Relaxed surfaces of Sc3Hf2N5 (C2/m)

Miller indices refer to the conventional cell with roughly a = 10.6 Å, b = 3.2 Å, c = 7.8 Å, beta = 119.5°. A slab's termination, or an adsorbate's site, needn't be the most stable one. Unless it was free, the lattice is the bulk crystal's, which may come from another functional.

A (31-2) slab (8 Hf, 20 N and 12 Sc atoms), relaxed in r2SCAN:
40
Lattice="7.1138 0 0 -0.0088 7.1272 0 0 0 21.8117" pbc="T T F"
N 1.407 2.895 7.518
N 5.709 4.322 7.521
N 2.843 5.704 7.518
N 7.085 7.094 7.537
Sc 2.124 0.735 7.585
N 4.273 1.391 7.552
Sc 6.402 2.151 7.6
Sc 3.554 3.555 7.611
Hf 0.728 4.976 7.637
Hf 4.955 6.407 7.636
N 2.132 0.713 9.748
N 0.705 5.007 9.715
N 4.981 6.424 9.719
Hf 0.031 0.027 9.807
Hf 4.236 1.441 9.799
N 6.387 2.127 9.758
Sc 1.417 2.85 9.795
N 3.556 3.552 9.765
Sc 5.682 4.253 9.813
Sc 2.845 5.687 9.818
N 7.11 0.01 12.047
Sc 2.134 0.712 12.016
Hf 6.429 2.121 12.013
Hf 3.521 3.535 12.005
Sc 0.697 5.003 11.993
Sc 4.974 6.437 11.999
N 4.279 1.436 12.054
N 1.42 2.849 12.064
N 5.675 4.265 12.093
N 2.837 5.682 12.097
Sc 7.111 0.007 14.201
Sc 4.263 1.412 14.212
Sc 1.427 2.828 14.227
Hf 5.701 4.283 14.176
Hf 2.815 5.713 14.175
N 2.145 0.667 14.294
N 6.393 2.172 14.26
N 3.571 3.595 14.274
N 0.7 4.986 14.293
N 4.947 6.368 14.291

A (31-2) slab with H added as an adsorbate (1 H, 8 Hf, 20 N and 12 Sc atoms), relaxed in r2SCAN with the first 20 atoms held:
41
Lattice="7.1138 0 0 -0.0088 7.1272 0 0 0 21.8117" pbc="T T F"
Sc 2.124 0.735 6.335
N 4.273 1.391 6.302
Sc 6.402 2.151 6.35
N 1.407 2.895 6.268
N 5.709 4.322 6.271
N 2.843 5.704 6.268
N 7.085 7.094 6.287
Sc 3.554 3.555 6.361
Hf 0.728 4.976 6.387
Hf 4.955 6.407 6.386
N 2.132 0.713 8.498
Hf 4.236 1.441 8.549
N 6.387 2.127 8.508
Sc 1.417 2.85 8.545
N 3.556 3.552 8.515
N 0.705 5.007 8.465
N 4.981 6.424 8.469
Hf 0.031 0.027 8.557
Sc 5.682 4.253 8.563
Sc 2.845 5.687 8.568
N 7.108 0.017 10.797
Sc 2.136 0.712 10.779
N 4.281 1.44 10.806
Hf 6.417 2.154 10.795
N 1.42 2.851 10.82
Hf 3.553 3.554 10.777
N 5.672 4.255 10.803
Sc 0.669 4.991 10.768
N 2.838 5.684 10.849
Sc 4.988 6.404 10.775
Hf 2.814 5.712 12.936
Sc 7.111 0.008 12.968
N 2.147 0.67 13.032
Sc 4.267 1.407 12.981
N 6.396 2.158 12.98
Sc 1.434 2.833 12.993
N 3.556 3.595 12.996
N 0.713 4.991 13.026
N 4.946 6.379 13.014
Hf 5.705 4.29 13.198
H 5.669 4.235 15.091

A (101) slab (8 Hf, 20 N and 12 Sc atoms), relaxed in r2SCAN:
40
Lattice="3.1878 0 0 0 15.9404 0 0 0 21.8042" pbc="T T F"
N 1.594 1.65 7.506
N 1.594 4.746 7.542
N 1.594 8.012 7.52
N 1.594 11.107 7.527
Hf 0 3.178 7.639
Sc 0 6.39 7.591
Sc 0 12.75 7.587
N 1.594 14.347 7.561
Sc 0 15.93 7.589
Hf 0 9.567 7.67
N 0 3.197 9.722
N 0 6.35 9.742
N 0 9.566 9.743
N 0 12.777 9.743
Sc 1.594 1.566 9.801
Hf 1.594 4.808 9.824
Sc 1.594 7.936 9.805
Sc 1.594 11.194 9.815
Hf 1.594 14.343 9.771
N 0 15.923 9.754
Hf 0 0.001 12.034
Sc 0 3.15 11.989
Sc 0 6.408 11.999
Hf 0 9.536 11.98
Sc 0 12.777 12.004
N 1.594 1.567 12.062
N 1.594 4.777 12.061
N 1.594 7.993 12.062
N 1.594 11.147 12.082
N 1.594 14.361 12.05
Hf 1.594 4.777 14.134
Sc 1.594 1.593 14.217
Sc 1.594 7.954 14.213
Hf 1.594 11.165 14.165
Sc 1.594 14.354 14.216
N 0 15.936 14.243
N 0 3.237 14.277
N 0 6.332 14.284
N 0 9.597 14.262
N 0 12.694 14.298

A (101) slab with H added as an adsorbate (1 H, 16 Hf, 40 N and 24 Sc atoms), relaxed in r2SCAN with the first 40 atoms held:
81
Lattice="6.3757 0 0 0 15.9404 0 0 0 21.8042" pbc="T T F"
N 1.594 1.65 6.256
N 4.782 1.65 6.256
N 1.594 4.746 6.292
N 4.782 4.746 6.292
Sc 0 6.39 6.341
Sc 3.188 6.39 6.341
N 1.594 8.012 6.27
N 4.782 8.012 6.27
N 1.594 11.107 6.277
N 4.782 11.107 6.277
Sc 0 12.75 6.337
Sc 3.188 12.75 6.337
N 1.594 14.347 6.311
N 4.782 14.347 6.311
Sc 0 15.93 6.339
Sc 3.188 15.93 6.339
Hf 0 3.178 6.389
Hf 3.188 3.178 6.389
Hf 0 9.567 6.42
Hf 3.188 9.567 6.42
N 0 3.197 8.472
N 3.188 3.197 8.472
N 0 6.35 8.492
N 3.188 6.35 8.492
N 0 9.566 8.493
N 3.188 9.566 8.493
N 0 12.777 8.493
N 3.188 12.777 8.493
Hf 1.594 14.343 8.521
Hf 4.782 14.343 8.521
N 0 15.923 8.504
N 3.188 15.923 8.504
Sc 1.594 1.566 8.551
Sc 4.782 1.566 8.551
Hf 1.594 4.808 8.574
Hf 4.782 4.808 8.574
Sc 1.594 7.936 8.555
Sc 4.782 7.936 8.555
Sc 1.594 11.194 8.565
Sc 4.782 11.194 8.565
Sc 0.001 3.152 10.74
Sc 3.187 3.152 10.74
N 1.594 1.564 10.812
N 4.782 1.564 10.812
N 1.594 4.781 10.811
N 4.782 4.781 10.81
Sc 0.001 6.412 10.75
Sc 3.187 6.412 10.75
N 1.594 8 10.817
N 4.782 8.002 10.808
Hf 0.019 9.565 10.752
Hf 3.169 9.565 10.752
N 1.594 11.132 10.799
N 4.782 11.149 10.841
Sc 0.021 12.749 10.772
Sc 3.166 12.749 10.772
N 1.594 14.359 10.807
N 4.782 14.361 10.799
Hf 0 15.938 10.787
Hf 3.188 15.938 10.787
Hf 1.594 4.779 12.886
Hf 4.782 4.78 12.885
Hf 4.782 11.172 12.934
Sc 1.594 1.593 12.971
Sc 4.782 1.591 12.97
N 0 3.239 13.024
N 3.187 3.239 13.024
N 0 6.333 13.03
N 3.188 6.333 13.03
Sc 1.594 7.959 12.979
Sc 4.782 7.961 12.961
N 3.2 9.588 12.986
N 6.364 9.588 12.986
N 3.197 12.702 13.033
N 6.366 12.702 13.033
Sc 4.782 14.345 12.965
Sc 1.594 14.353 12.978
N 0.001 15.938 12.99
N 3.187 15.938 12.99
Hf 1.594 11.173 13.19
H 1.594 11.073 15.092

A (101) slab with H added as an adsorbate (1 H, 16 Hf, 40 N and 24 Sc atoms), relaxed in r2SCAN with the first 40 atoms held:
81
Lattice="6.3757 0 0 0 15.9404 0 0 0 21.8042" pbc="T T F"
N 1.594 1.65 6.256
N 4.782 1.65 6.256
N 1.594 4.746 6.292
N 4.782 4.746 6.292
Sc 0 6.39 6.341
Sc 3.188 6.39 6.341
N 1.594 8.012 6.27
N 4.782 8.012 6.27
N 1.594 11.107 6.277
N 4.782 11.107 6.277
Sc 0 12.75 6.337
Sc 3.188 12.75 6.337
N 1.594 14.347 6.311
N 4.782 14.347 6.311
Sc 0 15.93 6.339
Sc 3.188 15.93 6.339
Hf 0 3.178 6.389
Hf 3.188 3.178 6.389
Hf 0 9.567 6.42
Hf 3.188 9.567 6.42
N 0 3.197 8.472
N 3.188 3.197 8.472
N 0 6.35 8.492
N 3.188 6.35 8.492
N 0 9.566 8.493
N 3.188 9.566 8.493
N 0 12.777 8.493
N 3.188 12.777 8.493
Hf 1.594 14.343 8.521
Hf 4.782 14.343 8.521
N 0 15.923 8.504
N 3.188 15.923 8.504
Sc 1.594 1.566 8.551
Sc 4.782 1.566 8.551
Hf 1.594 4.808 8.574
Hf 4.782 4.808 8.574
Sc 1.594 7.936 8.555
Sc 4.782 7.936 8.555
Sc 1.594 11.194 8.565
Sc 4.782 11.194 8.565
Sc 0 3.151 10.737
Sc 3.188 3.152 10.736
Sc 0 6.405 10.745
Sc 3.188 6.409 10.746
Hf 0 0.004 10.778
Hf 3.188 0.003 10.784
N 1.594 1.566 10.808
N 4.782 1.566 10.808
N 1.594 4.778 10.807
N 4.782 4.778 10.807
N 1.598 7.994 10.804
N 4.778 7.994 10.804
Hf 0 9.551 10.761
Hf 3.188 9.57 10.762
Sc 3.188 12.746 10.786
Sc 0 12.758 10.776
N 1.599 14.366 10.793
N 4.777 14.366 10.793
N 1.594 11.141 10.881
N 4.782 11.141 10.881
Hf 1.594 4.775 12.882
Hf 4.781 4.775 12.882
N 0 9.493 12.896
N 0 12.796 12.92
N 0 0.008 12.986
N 3.188 0.009 12.982
Sc 1.594 1.593 12.967
Sc 4.782 1.593 12.967
N 0 3.236 13.023
N 3.188 3.236 13.023
N 0 6.321 13.026
N 3.188 6.321 13.026
Sc 1.591 7.948 12.957
Sc 4.785 7.948 12.957
N 3.188 9.605 13.049
Sc 1.586 14.357 12.958
Sc 4.79 14.357 12.958
Hf 1.545 11.172 13.079
Hf 4.831 11.172 13.079
N 3.188 12.681 13.098
H 0 11.128 14.663
